Relaxed structures from a DFT study of the intrinsic stacking fault on (111) in a random zinc-blende Zn0.75Cd0.25Se alloy

They can include metastable forms and reference structures, such as a clean host or a free molecule. Learned potentials proposed many of the starting structures, and made any amorphous part.

The alloy (18 Cd, 72 Se and 54 Zn atoms), relaxed in r2SCAN:
144
Lattice="12.2646 -7.0809 0 0 14.1619 0 0 -2.3603 20.0435" pbc="T T T"
Zn 10.199 -5.898 0.359
Zn 4.076 -2.335 0.42
Zn 2.025 1.126 0.429
Zn 6.055 1.16 0.365
Zn 4.177 4.717 0.43
Zn 8.137 4.762 0.36
Zn 6.167 8.243 0.431
Cd 2.134 8.312 0.42
Zn 0.023 11.876 0.386
Cd 12.249 -2.457 0.489
Zn 8.094 -2.434 0.471
Cd 10.163 1.237 0.451
Se 10.223 -5.746 2.825
Se 6.076 1.059 2.809
Se 8.046 4.806 2.811
Se 4.067 -2.406 2.897
Se 1.881 1.077 2.882
Se 4.09 4.871 2.89
Se 6.16 8.299 2.91
Se 0.114 11.679 2.853
Se 8.177 -2.358 2.951
Se 10.331 1.081 3.066
Se 0.029 4.694 3.111
Se 2.081 8.243 3.054
Zn 8.191 -4.695 3.72
Zn 2.05 -1.23 3.726
Zn 6.09 -1.229 3.666
Cd 10.261 5.93 3.692
Zn 4.123 9.422 3.738
Zn 12.243 -4.739 3.809
Zn 10.232 -1.253 3.826
Cd 4.004 2.375 3.753
Cd 8.146 2.361 3.78
Zn 2.055 5.906 3.807
Zn 6.108 5.982 3.763
Zn 0.051 9.391 3.792
Se 5.985 -1.079 6.116
Se 8.338 -4.78 6.183
Se 2.032 -1.072 6.194
Se 12.151 2.263 6.241
Se 4.107 9.29 6.185
Se 10.303 -1.274 6.284
Se 0.042 2.334 6.287
Se 2.061 5.841 6.266
Se 6.162 5.928 6.25
Se 10.285 5.921 6.329
Se 4.069 2.414 6.388
Se 8.151 2.55 6.404
Zn 4.08 7 7.05
Zn 8.229 7.073 7.04
Zn 10.296 -3.59 7.103
Cd 6.189 -3.528 7.063
Zn 0.031 0.02 7.121
Cd 8.159 0.018 7.122
Zn 4.03 0.058 7.086
Zn 6.077 3.623 7.136
Zn 10.262 3.592 7.082
Zn 0.044 7.015 7.067
Cd 2.025 10.612 7.11
Zn 2.022 3.535 7.156
Se 10.402 3.632 9.515
Se 0.131 6.989 9.536
Se 3.969 6.986 9.513
Se 8.312 7.187 9.488
Se 10.243 -3.506 9.581
Se 0.061 0.006 9.592
Se 4.021 0.006 9.565
Se 2.006 3.506 9.631
Se 5.991 3.508 9.585
Se 6.111 -3.366 9.691
Se 8.038 -0.024 9.75
Se 2.072 10.601 9.746
Zn 10.321 -5.854 10.36
Zn 5.999 1.188 10.431
Cd 10.278 1.183 10.42
Zn 0.015 4.705 10.448
Zn 4.014 4.701 10.437
Cd 8.185 4.719 10.413
Cd 6.088 8.263 10.376
Zn 8.213 -2.37 10.466
Zn 4.044 -2.284 10.466
Zn 2.042 1.181 10.456
Zn 2.057 8.228 10.464
Zn 0.073 11.851 10.479
Se 10.351 -5.877 12.829
Se 8.308 -2.439 12.911
Se 3.935 -2.258 12.917
Se 2.024 1.201 12.945
Se 5.972 1.241 12.897
Se 4.089 4.735 12.916
Se 0.051 4.767 12.939
Se 2.072 8.282 12.949
Se 10.386 1.265 13.04
Se 8.184 4.531 13.038
Se 12.249 4.752 12.953
Se 6.003 8.13 12.988
Zn 10.329 -3.583 13.699
Zn 2.081 3.554 13.698
Cd 6.067 -3.541 13.78
Zn 0.02 0.003 13.761
Zn 4.032 0.033 13.784
Cd 8.169 0.06 13.773
Zn 6.071 3.529 13.807
Zn 4.011 7.03 13.84
Cd 8.236 7.045 13.821
Zn 0.079 7.111 13.794
Zn 1.992 10.64 13.77
Zn 10.281 3.561 13.857
Se 10.218 -3.719 16.147
Se 12.148 -7.147 16.237
Se 4.257 -0.104 16.237
Se 2.224 3.576 16.152
Se 6.156 3.531 16.284
Se 10.207 3.609 16.319
Se 4.044 7.067 16.319
Se 0.006 7.267 16.255
Se 2.007 10.669 16.256
Se 5.967 -3.661 16.406
Se 8.217 0.137 16.413
Se 8.099 7.056 16.45
Cd 0.031 4.74 16.99
Zn 10.164 -5.974 17.122
Cd 8.158 -2.399 17.12
Cd 2.083 1.124 17.098
Zn 10.25 1.299 17.14
Zn 4.167 4.729 17.1
Zn 12.247 4.717 17.123
Zn 2.058 8.339 17.089
Zn 4.024 -2.387 17.152
Zn 6.139 1.211 17.154
Zn 8.156 4.708 17.154
Zn 6.054 8.197 17.213
Se 2.046 8.424 19.547
Se 10.075 -5.95 19.579
Se 4.037 -2.372 19.623
Se 6.152 1.148 19.623
Se 10.227 1.357 19.607
Se 4.241 4.645 19.562
Se 0.01 4.704 19.597
Se 8.172 4.728 19.622
Se 12.247 4.768 19.601
Se 8.038 -2.467 19.741
Se 2.198 1.094 19.731
Se 6.066 8.221 19.687

The alloy (18 Cd, 72 Se and 54 Zn atoms), relaxed in r2SCAN:
144
Lattice="12.2646 -7.0809 0 0 14.1619 0 2.0441 1.1802 20.0435" pbc="T T T"
Zn 2.019 1.121 0.427
Zn 6.058 1.161 0.363
Zn 4.175 4.72 0.43
Zn 8.136 4.765 0.359
Zn 12.293 4.798 0.389
Zn 6.172 8.241 0.427
Cd 2.138 8.315 0.422
Zn 10.206 8.262 0.364
Zn 4.075 11.822 0.415
Zn 8.098 -2.427 0.469
Cd 12.242 -2.448 0.485
Cd 10.151 1.247 0.456
Se 6.082 1.059 2.806
Se 8.044 4.804 2.812
Se 10.227 8.408 2.825
Se 8.18 -2.356 2.946
Se 1.877 1.072 2.882
Se 12.38 4.598 2.855
Se 4.087 4.869 2.89
Se 6.162 8.296 2.906
Se 4.066 11.75 2.894
Se 12.295 -2.383 3.111
Se 10.328 1.082 3.073
Se 2.074 8.242 3.054
Zn 6.089 -1.23 3.657
Cd 4.005 2.368 3.745
Cd 10.26 5.922 3.7
Zn 4.12 9.414 3.729
Zn 8.195 9.467 3.704
Zn 2.052 12.93 3.729
Zn 12.241 -4.735 3.805
Zn 10.234 -1.255 3.833
Zn 12.31 2.314 3.801
Cd 8.145 2.363 3.794
Zn 2.058 5.908 3.812
Zn 6.104 5.98 3.762
Se 5.986 -1.077 6.106
Se 6.159 5.923 6.248
Se 4.101 9.275 6.175
Se 8.347 9.383 6.163
Se 2.03 13.092 6.196
Se 12.305 -4.738 6.282
Se 10.31 -1.278 6.293
Se 12.154 2.275 6.253
Se 2.074 5.848 6.272
Se 10.284 5.914 6.338
Se 4.079 2.401 6.38
Se 8.157 2.552 6.418
Zn 8.224 7.078 7.016
Cd 6.185 10.624 7.013
Zn 10.293 -3.595 7.12
Zn 12.316 -0.057 7.062
Zn 4.032 0.047 7.093
Cd 8.161 0.014 7.118
Zn 2.036 3.533 7.132
Zn 6.076 3.619 7.14
Zn 10.263 3.591 7.122
Zn 4.093 6.998 7.083
Zn 12.29 7.112 7.11
Cd 2.042 10.615 7.115
Se 12.41 -0.084 9.526
Se 8.293 7.201 9.457
Se 10.225 -3.527 9.604
Se 4.019 -0.014 9.576
Se 2.024 3.5 9.599
Se 5.985 3.503 9.59
Se 10.4 3.625 9.563
Se 4.002 6.989 9.558
Se 12.314 7.108 9.579
Se 6.092 10.771 9.632
Se 8.03 -0.037 9.744
Se 2.105 10.604 9.75
Zn 8.161 -2.392 10.438
Zn 12.289 -2.39 10.379
Zn 2.041 1.184 10.436
Zn 5.993 1.181 10.425
Cd 10.275 1.15 10.432
Cd 8.168 4.751 10.394
Zn 12.373 4.793 10.435
Zn 10.289 8.274 10.393
Zn 4.009 4.689 10.463
Zn 2.072 8.231 10.472
Cd 6.117 8.282 10.452
Zn 4.085 11.863 10.51
Se 12.378 -2.333 12.843
Se 8.062 -2.492 12.878
Se 2.025 1.208 12.919
Se 5.953 1.278 12.887
Se 12.421 4.817 12.891
Se 10.222 8.078 12.866
Se 4.055 4.745 12.952
Se 8.035 4.779 13.023
Se 2.101 8.296 12.96
Se 4.122 11.855 12.982
Se 10.345 1.116 13.056
Se 6.143 8.27 13.08
Zn 12.38 -0.05 13.739
Zn 2.049 3.535 13.748
Zn 2.102 10.674 13.743
Cd 10.26 -3.604 13.786
Zn 4.024 0.041 13.79
Cd 8.073 -0.025 13.761
Zn 6.056 3.559 13.793
Cd 10.265 3.633 13.824
Zn 4.112 7.081 13.762
Zn 8.17 7.086 13.837
Zn 12.299 7.106 13.77
Zn 6.083 10.609 13.841
Se 12.28 -0.186 16.181
Se 6.294 3.431 16.249
Se 1.922 3.466 16.227
Se 4.258 7.109 16.207
Se 2.035 10.824 16.217
Se 4.044 0.058 16.265
Se 8.223 7.082 16.306
Se 12.238 7.148 16.253
Se 6.093 10.624 16.32
Se 10.137 -3.569 16.419
Se 7.997 -0.128 16.393
Se 10.275 3.681 16.451
Cd 2.071 8.313 17.005
Zn 12.205 -2.448 17.119
Cd 10.195 1.127 17.1
Zn 2.004 1.169 17.105
Cd 4.115 4.644 17.117
Zn 12.302 4.86 17.144
Zn 6.218 8.279 17.094
Zn 4.092 11.882 17.074
Zn 8.103 -2.423 17.219
Zn 6.066 1.151 17.163
Zn 8.184 4.754 17.153
Zn 10.219 8.254 17.157
Se 4.088 11.964 19.536
Se 12.117 -2.415 19.576
Se 2.022 1.225 19.587
Se 6.081 1.167 19.631
Se 8.193 4.692 19.624
Se 12.276 4.908 19.609
Se 6.288 8.189 19.56
Se 2.047 8.26 19.61
Se 10.226 8.271 19.622
Se 10.081 1.075 19.729
Se 4.237 4.633 19.745
Se 8.116 11.762 19.688

The alloy (18 Cd, 72 Se and 54 Zn atoms), relaxed in r2SCAN:
144
Lattice="12.2646 -7.0809 0 0 14.1619 0 -2.0441 1.1802 20.0445" pbc="T T T"
Zn 4.079 -2.331 0.42
Zn 2.03 1.124 0.434
Zn 6.052 1.165 0.374
Cd 10.166 1.237 0.45
Zn 4.178 4.721 0.431
Zn 8.133 4.767 0.359
Zn 6.172 8.244 0.431
Cd 2.131 8.314 0.413
Zn 10.2 8.26 0.357
Zn 0.03 11.875 0.388
Zn 8.095 -2.434 0.468
Cd -0.016 4.628 0.475
Se 10.223 -5.755 2.821
Se 6.077 1.058 2.817
Se 8.043 4.808 2.809
Se 8.178 -2.358 2.947
Se 1.887 1.076 2.886
Se 4.088 4.87 2.893
Se 6.162 8.296 2.909
Se 0.12 11.677 2.857
Se 4.066 11.757 2.896
Se 2.08 8.244 3.048
Se 10.328 1.077 3.066
Se 0.035 4.69 3.099
Zn 8.193 -4.695 3.708
Zn 6.089 -1.232 3.668
Cd 10.263 5.921 3.694
Zn 4.124 9.422 3.729
Zn 2.052 12.935 3.735
Zn 10.24 -1.261 3.818
Zn -0.024 2.339 3.799
Cd 4.008 2.375 3.765
Cd 8.147 2.366 3.783
Zn 2.053 5.91 3.806
Zn 6.105 5.979 3.767
Zn 0.047 9.387 3.792
Se 5.977 -1.085 6.119
Se 8.339 -4.779 6.168
Se 2.027 -1.061 6.204
Se -0.123 9.337 6.241
Se 4.107 9.296 6.176
Se 10.314 -1.288 6.276
Se 0.035 2.328 6.276
Se 2.06 5.855 6.266
Se 6.158 5.923 6.254
Se 10.278 5.906 6.332
Se 4.072 2.414 6.401
Se 8.146 2.559 6.407
Zn 4.086 7.011 7.049
Zn 8.226 7.078 7.02
Zn 10.294 -3.601 7.106
Cd 6.194 -3.536 7.063
Zn 0.011 0.018 7.125
Cd 8.17 0.016 7.072
Zn 4.031 0.057 7.107
Zn 2.013 3.543 7.125
Zn 10.26 3.58 7.107
Zn 0.037 7.014 7.084
Cd 2.017 10.614 7.086
Zn 6.075 3.622 7.168
Se 10.403 3.605 9.543
Se 3.984 7.005 9.513
Se 8.306 7.207 9.462
Se 10.236 -3.526 9.586
Se 0.021 0.005 9.599
Se 4.025 -0.001 9.592
Se 1.986 3.515 9.59
Se 5.991 3.504 9.627
Se 0.114 6.986 9.557
Se 6.124 -3.389 9.69
Se 8.069 -0.036 9.693
Se 2.056 10.597 9.717
Zn 10.285 -5.859 10.421
Zn 8.218 -2.362 10.446
Zn 4.044 -2.323 10.436
Zn 2.012 1.194 10.397
Zn 6.049 1.152 10.424
Zn -0.001 4.69 10.45
Zn 3.978 4.709 10.404
Cd 8.197 4.753 10.388
Zn 2.055 8.23 10.444
Cd 6.106 8.251 10.436
Cd 10.266 1.166 10.5
Zn 0.074 11.852 10.487
Se 10.209 -5.875 12.912
Se 8.316 -2.337 12.895
Se 6.232 1.12 12.881
Se 1.891 1.272 12.86
Se -0.021 4.742 12.941
Se 3.942 4.778 12.872
Se 2.059 8.262 12.925
Se 3.966 11.707 12.876
Se 8.336 4.805 13.015
Se 0.03 11.849 12.965
Se 10.283 1.234 13.138
Se 6.138 8.067 13.055
Zn 8.241 -0.031 13.727
Zn 1.997 3.561 13.741
Zn 10.254 -3.557 13.772
Zn -0.045 0.039 13.766
Cd 4.011 0.006 13.777
Cd 6.127 3.604 13.784
Zn 10.299 3.616 13.831
Zn 0.068 7.078 13.755
Zn 4.033 7.054 13.816
Zn 8.246 7.1 13.845
Zn 1.995 10.588 13.794
Cd 6.158 10.595 13.798
Se 10.11 -3.609 16.246
Se 8.15 -0.174 16.173
Se -0.034 0.06 16.25
Se 2.224 3.429 16.206
Se 0.197 7.105 16.2
Se 10.23 3.748 16.285
Se 4.116 7.065 16.29
Se 8.17 7.154 16.311
Se 2.011 10.612 16.287
Se 3.919 -0.125 16.397
Se 6.18 3.682 16.42
Se 6.045 10.596 16.433
Cd 10.249 1.204 16.971
Zn 8.112 -2.439 17.117
Cd 6.094 1.15 17.135
Zn 1.984 1.159 17.147
Cd 0.056 4.64 17.107
Zn 6.117 8.249 17.144
Zn 2.138 8.281 17.105
Zn 10.206 8.257 17.13
Zn 0.033 11.891 17.082
Zn 4.094 4.746 17.153
Zn 8.207 4.853 17.156
Zn 4.009 11.735 17.213
Se 0.01 11.969 19.542
Se 10.207 -5.855 19.606
Se 8.029 -2.413 19.575
Se 1.996 1.172 19.62
Se 10.228 1.167 19.586
Se 4.105 4.69 19.622
Se 8.182 4.903 19.62
Se 2.201 8.192 19.566
Se 6.129 8.27 19.614
Se 0.158 4.631 19.737
Se 4.022 11.763 19.685
Se 5.99 1.078 19.752

The alloy (18 Cd, 72 Se and 54 Zn atoms), relaxed in r2SCAN:
144
Lattice="12.2646 -7.0809 0 0 14.1619 0 2.0441 1.1802 20.0445" pbc="T T T"
Zn 2.016 1.115 0.433
Zn 6.065 1.172 0.359
Cd 10.156 1.237 0.428
Zn 4.182 4.718 0.438
Zn 8.144 4.784 0.365
Zn 12.272 4.788 0.383
Zn 6.178 8.257 0.421
Zn 10.215 8.265 0.369
Zn 4.073 11.814 0.423
Cd 12.239 -2.478 0.469
Zn 8.116 -2.418 0.465
Cd 2.124 8.303 0.453
Se 6.088 1.061 2.804
Se 8.051 4.819 2.812
Se 10.231 8.416 2.829
Se 8.188 -2.35 2.939
Se 1.882 1.069 2.886
Se 12.371 4.594 2.852
Se 4.093 4.865 2.898
Se 6.163 8.304 2.903
Se 4.069 11.746 2.899
Se 10.331 1.082 3.049
Se 12.3 -2.391 3.096
Se 2.079 8.241 3.082
Zn 6.093 -1.231 3.652
Cd 10.264 5.931 3.709
Zn 4.128 9.417 3.75
Zn 8.193 9.473 3.703
Zn 2.048 12.922 3.722
Zn 12.249 -4.737 3.811
Zn 10.245 -1.252 3.816
Zn 12.305 2.31 3.801
Cd 4.011 2.364 3.753
Cd 8.154 2.371 3.773
Zn 2.057 5.898 3.814
Zn 6.107 5.988 3.762
Se 5.984 -1.086 6.102
Se 6.158 5.934 6.249
Se 4.107 9.285 6.198
Se 8.336 9.388 6.163
Se 2.027 13.079 6.19
Se 12.311 -4.75 6.286
Se 10.313 -1.282 6.273
Se 12.14 2.26 6.253
Se 2.064 5.837 6.275
Se 10.281 5.91 6.345
Se 4.075 2.401 6.389
Se 8.15 2.562 6.396
Zn 8.226 7.085 7.022
Zn 10.295 -3.599 7.094
Zn 12.308 -0.07 7.075
Zn 4.028 0.04 7.082
Cd 8.165 0.022 7.073
Zn 6.074 3.629 7.136
Zn 10.255 3.582 7.119
Zn 4.081 6.996 7.072
Zn 12.293 7.097 7.115
Cd 2.021 10.605 7.115
Cd 6.191 10.632 7.064
Zn 2.032 3.528 7.153
Se 12.393 -0.108 9.544
Se 3.976 6.98 9.543
Se 8.308 7.218 9.465
Se 10.234 -3.527 9.571
Se 4.018 -0.026 9.561
Se 2.019 3.494 9.626
Se 5.995 3.52 9.586
Se 10.387 3.603 9.559
Se 12.321 7.081 9.584
Se 8.044 -0.015 9.695
Se 6.118 10.792 9.691
Se 2.063 10.588 9.752
Zn 12.272 -2.41 10.412
Zn 8.219 -2.346 10.423
Zn 2.044 1.169 10.432
Zn 6.003 1.178 10.368
Cd 8.18 4.762 10.39
Cd 6.095 8.268 10.402
Zn 10.32 8.292 10.378
Cd 10.273 1.14 10.465
Zn 4.013 4.688 10.465
Zn 12.334 4.773 10.473
Zn 2.051 8.218 10.472
Zn 4.047 11.844 10.478
Se 5.985 1.275 12.811
Se 10.37 8.205 12.849
Se 12.293 -2.416 12.887
Se 8.312 -2.297 12.858
Se 2.037 1.154 12.91
Se 12.248 4.739 12.938
Se 3.949 11.752 12.931
Se 4.069 4.719 12.95
Se 8.181 4.92 13.015
Se 2.034 8.226 12.957
Se 6.004 8.221 13.022
Se 10.349 1.121 13.093
Zn 12.309 -4.742 13.747
Zn 4.012 2.365 13.74
Zn 2.016 5.861 13.72
Cd 6.116 -1.167 13.782
Zn 10.316 -1.245 13.772
Cd 8.147 2.408 13.788
Zn 12.323 2.412 13.758
Zn 6.08 5.912 13.813
Zn 10.269 5.941 13.808
Zn 4.031 9.443 13.78
Cd 8.224 9.409 13.794
Zn 1.994 12.993 13.779
Se 12.268 -4.782 16.238
Se 10.187 -1.344 16.23
Se 4.052 2.187 16.208
Se 12.242 2.564 16.207
Se 1.902 5.794 16.176
Se 4.262 9.557 16.244
Se 10.214 5.948 16.289
Se 6.217 5.999 16.268
Se 2.056 12.987 16.258
Se 6.186 -1.166 16.419
Se 7.987 2.462 16.413
Se 8.237 9.459 16.426
Cd 2.083 8.289 17
Zn 12.196 -2.461 17.073
Zn 2.015 1.145 17.099
Cd 10.186 1.157 17.069
Cd 4.101 4.663 17.112
Zn 12.263 4.845 17.108
Zn 6.203 8.298 17.128
Zn 10.255 8.265 17.149
Zn 4.106 11.869 17.105
Zn 8.18 -2.382 17.215
Zn 6.061 1.161 17.195
Zn 8.18 4.799 17.15
Se 12.108 -2.427 19.54
Se 2.022 1.218 19.587
Se 8.213 4.708 19.625
Se 12.255 4.9 19.581
Se 2.056 8.235 19.61
Se 6.283 8.193 19.592
Se 10.237 8.287 19.62
Se 4.077 11.951 19.567
Se 8.133 -2.378 19.686
Se 10.078 1.078 19.702
Se 6.083 1.163 19.659
Se 4.25 4.624 19.743

The alloy (18 Cd, 72 Se and 54 Zn atoms), relaxed in r2SCAN:
144
Lattice="12.2646 -7.0809 0 0 14.1619 0 -2.0441 1.1802 20.0385" pbc="T T T"
Zn 4.08 -2.339 0.405
Zn 2.051 1.109 0.425
Zn 6.043 1.168 0.379
Cd 10.167 1.239 0.409
Zn 4.191 4.711 0.426
Zn 8.125 4.783 0.359
Cd 2.148 8.308 0.44
Zn 6.166 8.26 0.429
Zn 10.205 8.254 0.377
Zn 0.026 11.864 0.405
Zn 8.085 -2.424 0.469
Cd 0 4.612 0.492
Se 10.225 -5.76 2.84
Se 6.069 1.064 2.817
Se 8.04 4.811 2.808
Se 8.174 -2.354 2.945
Se 1.892 1.072 2.88
Se 4.091 4.869 2.887
Se 6.159 8.307 2.906
Se 0.114 11.669 2.868
Se 4.07 11.754 2.884
Se 10.328 1.077 3.039
Se 0.035 4.687 3.115
Se 2.081 8.242 3.072
Zn 8.193 -4.69 3.709
Zn 6.087 -1.229 3.663
Cd 10.258 5.914 3.71
Zn 4.125 9.426 3.741
Zn 2.055 12.928 3.723
Zn 10.235 -1.253 3.815
Zn -0.016 2.334 3.806
Cd 4.002 2.379 3.769
Cd 8.153 2.362 3.769
Zn 2.058 5.902 3.812
Zn 6.104 5.988 3.759
Zn 0.037 9.379 3.801
Se 5.988 -1.086 6.113
Se 8.341 -4.773 6.169
Se 2.033 -1.075 6.189
Se 6.161 5.93 6.244
Se 4.109 9.291 6.188
Se 10.305 -1.282 6.275
Se 0.048 2.327 6.285
Se 2.066 5.84 6.274
Se 10.28 5.905 6.348
Se -0.129 9.335 6.253
Se 4.074 2.405 6.402
Se 8.152 2.558 6.394
Zn 8.225 7.085 7.02
Zn 10.303 -3.597 7.099
Cd 6.193 -3.534 7.067
Zn 0.029 0.012 7.116
Zn 4.034 0.043 7.091
Cd 8.164 0.025 7.098
Zn 6.08 3.626 7.138
Zn 10.255 3.579 7.126
Zn 0.039 7.004 7.073
Zn 4.087 7.002 7.057
Cd 2.017 10.608 7.095
Zn 2.026 3.532 7.155
Se 0.121 6.967 9.542
Se 3.982 6.989 9.523
Se 8.296 7.228 9.461
Se 10.247 -3.521 9.578
Se 0.055 -0.006 9.586
Se 4.025 -0.026 9.57
Se 2.013 3.495 9.628
Se 5.997 3.515 9.589
Se 10.377 3.607 9.569
Se 6.118 -3.375 9.693
Se 8.042 -0.007 9.723
Se 2.052 10.592 9.729
Zn 10.315 -5.87 10.364
Zn 8.222 -2.351 10.416
Zn 2.045 1.165 10.425
Zn 5.998 1.184 10.409
Zn 0.018 4.677 10.45
Zn 4.012 4.697 10.434
Cd 8.17 4.776 10.393
Zn 2.049 8.221 10.432
Cd 6.088 8.268 10.431
Zn 4.037 -2.328 10.464
Cd 10.281 1.146 10.482
Zn 0.066 11.848 10.483
Se 10.363 -5.961 12.83
Se 8.324 -2.31 12.848
Se 2.046 1.147 12.899
Se 5.97 1.289 12.862
Se 0.06 4.68 12.937
Se 4.072 4.743 12.911
Se 2.04 8.229 12.906
Se 3.932 11.726 12.914
Se 8.162 4.953 13.017
Se -0.01 11.808 12.955
Se 10.376 1.137 13.112
Se 5.99 8.224 13.053
Cd 6.105 -1.198 13.722
Zn 0.044 2.319 13.718
Zn 3.975 2.423 13.74
Zn 2.066 5.908 13.737
Zn 10.315 -1.237 13.771
Cd 8.165 2.436 13.761
Zn 10.271 5.94 13.796
Zn 4.001 9.429 13.799
Cd 8.227 9.4 13.801
Zn 0.112 9.481 13.786
Zn 2.006 12.989 13.781
Zn 6.052 5.914 13.851
Se 10.092 -1.311 16.215
Se -0.037 2.184 16.191
Se 3.891 2.469 16.209
Se 2.144 6.005 16.205
Se 0.205 9.557 16.249
Se 2.092 -1.164 16.261
Se 6.102 5.929 16.32
Se 10.242 5.903 16.273
Se 4.129 9.467 16.274
Se 6.1 -1.333 16.35
Se 8.122 2.543 16.384
Se 8.186 9.369 16.433
Cd 10.292 1.195 16.996
Zn 1.996 1.155 17.097
Cd 6.004 1.178 17.119
Cd 0.054 4.659 17.098
Zn 4.07 4.763 17.115
Zn 8.173 4.859 17.141
Zn 2.149 8.297 17.1
Zn 6.104 8.262 17.14
Zn 0.048 11.882 17.08
Zn 8.121 -2.448 17.159
Zn 10.226 8.203 17.156
Zn 4.048 11.765 17.162
Se 0.002 11.956 19.543
Se 10.216 -5.867 19.628
Se 8.026 -2.415 19.61
Se 2.012 1.158 19.582
Se 10.252 1.155 19.614
Se 4.118 4.684 19.593
Se 8.171 4.922 19.609
Se 2.208 8.183 19.562
Se 6.123 8.29 19.615
Se 4.024 11.771 19.645
Se 5.97 1.085 19.74
Se 0.172 4.621 19.73

The alloy (18 Cd, 72 Se and 54 Zn atoms), relaxed in r2SCAN:
144
Lattice="12.2646 -7.0809 0 0 14.1619 0 0 -2.3603 20.0452" pbc="T T T"
Zn 8.141 4.788 0.347
Zn 10.213 -5.899 0.384
Zn 4.074 -2.352 0.415
Zn 2.027 1.113 0.418
Zn 6.044 1.163 0.379
Cd 10.173 1.229 0.446
Zn 4.171 4.72 0.441
Cd 2.137 8.299 0.438
Zn 6.167 8.262 0.422
Zn 0.022 11.859 0.386
Cd 12.257 -2.472 0.48
Zn 8.098 -2.43 0.451
Se 10.229 -5.751 2.842
Se 6.072 1.056 2.82
Se 8.05 4.817 2.8
Se 4.067 -2.416 2.891
Se 8.178 -2.358 2.933
Se 1.882 1.073 2.876
Se 4.088 4.867 2.898
Se 6.16 8.306 2.901
Se 0.114 11.67 2.854
Se 10.331 1.075 3.063
Se 0.035 4.687 3.104
Se 2.081 8.238 3.07
Zn 8.192 -4.69 3.711
Zn 2.052 -1.234 3.718
Zn 6.089 -1.238 3.659
Cd 10.265 5.922 3.704
Zn 4.126 9.419 3.745
Zn 12.249 -4.741 3.815
Zn 10.236 -1.263 3.816
Cd 4 2.37 3.764
Cd 8.148 2.369 3.762
Zn 2.055 5.9 3.816
Zn 6.108 5.987 3.752
Zn 0.045 9.386 3.801
Se 5.981 -1.09 6.109
Se 8.341 -4.77 6.173
Se 2.032 -1.075 6.186
Se 6.16 5.934 6.238
Se 4.113 9.292 6.193
Se 10.31 -1.285 6.275
Se 0.045 2.332 6.294
Se 12.141 2.259 6.251
Se 2.066 5.836 6.274
Se 10.284 5.918 6.34
Se 4.072 2.405 6.399
Se 8.151 2.559 6.387
Zn 8.224 7.084 7.019
Zn 10.298 -3.594 7.115
Cd 6.196 -3.531 7.078
Zn 0.035 0.016 7.122
Zn 4.03 0.043 7.091
Cd 8.162 0.02 7.075
Zn 6.08 3.631 7.127
Zn 10.253 3.59 7.102
Zn 0.044 7.006 7.068
Zn 4.083 7.002 7.057
Cd 2.021 10.61 7.1
Zn 2.027 3.529 7.165
Se 10.377 3.625 9.54
Se 0.13 6.965 9.536
Se 3.972 6.985 9.523
Se 8.296 7.214 9.461
Se 10.246 -3.523 9.598
Se 0.069 -0.007 9.593
Se 4.025 -0.029 9.571
Se 2.012 3.489 9.641
Se 5.998 3.52 9.576
Se 6.134 -3.376 9.706
Se 8.043 -0.025 9.698
Se 2.062 10.589 9.734
Zn 10.318 -5.883 10.354
Zn 6.011 1.184 10.37
Cd 10.274 1.159 10.405
Zn 4.013 4.694 10.436
Cd 8.171 4.763 10.408
Zn 2.045 8.223 10.449
Cd 6.084 8.259 10.413
Zn 4.052 -2.331 10.468
Zn 8.229 -2.347 10.463
Zn 2.056 1.164 10.458
Zn 0.019 4.681 10.459
Zn 0.068 11.84 10.475
Se 10.365 -5.985 12.816
Se 6.003 1.297 12.814
Se 3.95 -2.438 12.917
Se 8.327 -2.286 12.907
Se 2.063 1.15 12.942
Se 0.057 4.702 12.947
Se 4.077 4.74 12.911
Se 12.244 4.706 12.944
Se 2.022 8.239 12.929
Se 10.355 1.175 13.025
Se 8.164 4.919 13.033
Se 5.971 8.212 13.033
Cd 8.218 -4.784 13.745
Zn 0.027 2.328 13.695
Zn 4.041 2.416 13.735
Zn 1.995 -1.207 13.758
Cd 6.09 -1.155 13.752
Zn 10.33 -1.151 13.761
Cd 8.168 2.408 13.823
Zn 2.082 5.914 13.751
Zn 6.063 5.909 13.841
Zn 10.271 5.916 13.801
Zn 3.997 9.426 13.807
Zn 0.062 9.465 13.803
Se 12.12 -4.83 16.155
Se 2.004 -1.342 16.224
Se 10.187 -1 16.21
Se 4.186 2.465 16.205
Se 2.225 6.003 16.221
Se 10.23 5.846 16.28
Se 6.169 5.914 16.307
Se 0.024 9.447 16.28
Se 4.116 9.458 16.285
Se 8.139 -4.87 16.37
Se 5.947 -1.074 16.381
Se 8.154 2.393 16.456
Cd 0.043 4.741 16.987
Zn 10.171 -5.998 17.117
Cd 8.126 -2.354 17.127
Cd 2.072 1.15 17.086
Zn 10.241 1.278 17.132
Zn 12.243 4.683 17.125
Zn 4.169 4.752 17.101
Zn 8.182 4.755 17.149
Zn 2.08 8.323 17.084
Zn 4.02 -2.396 17.151
Zn 6.097 1.243 17.187
Zn 6.081 8.224 17.166
Se 2.043 8.404 19.547
Se 10.077 -5.965 19.578
Se 4.042 -2.39 19.626
Se 10.222 1.35 19.604
Se 4.246 4.645 19.566
Se 0.019 4.693 19.599
Se 8.182 4.765 19.623
Se 12.242 4.753 19.606
Se 8.029 -2.453 19.748
Se 2.208 1.084 19.722
Se 6.151 1.156 19.652
Se 6.068 8.233 19.651
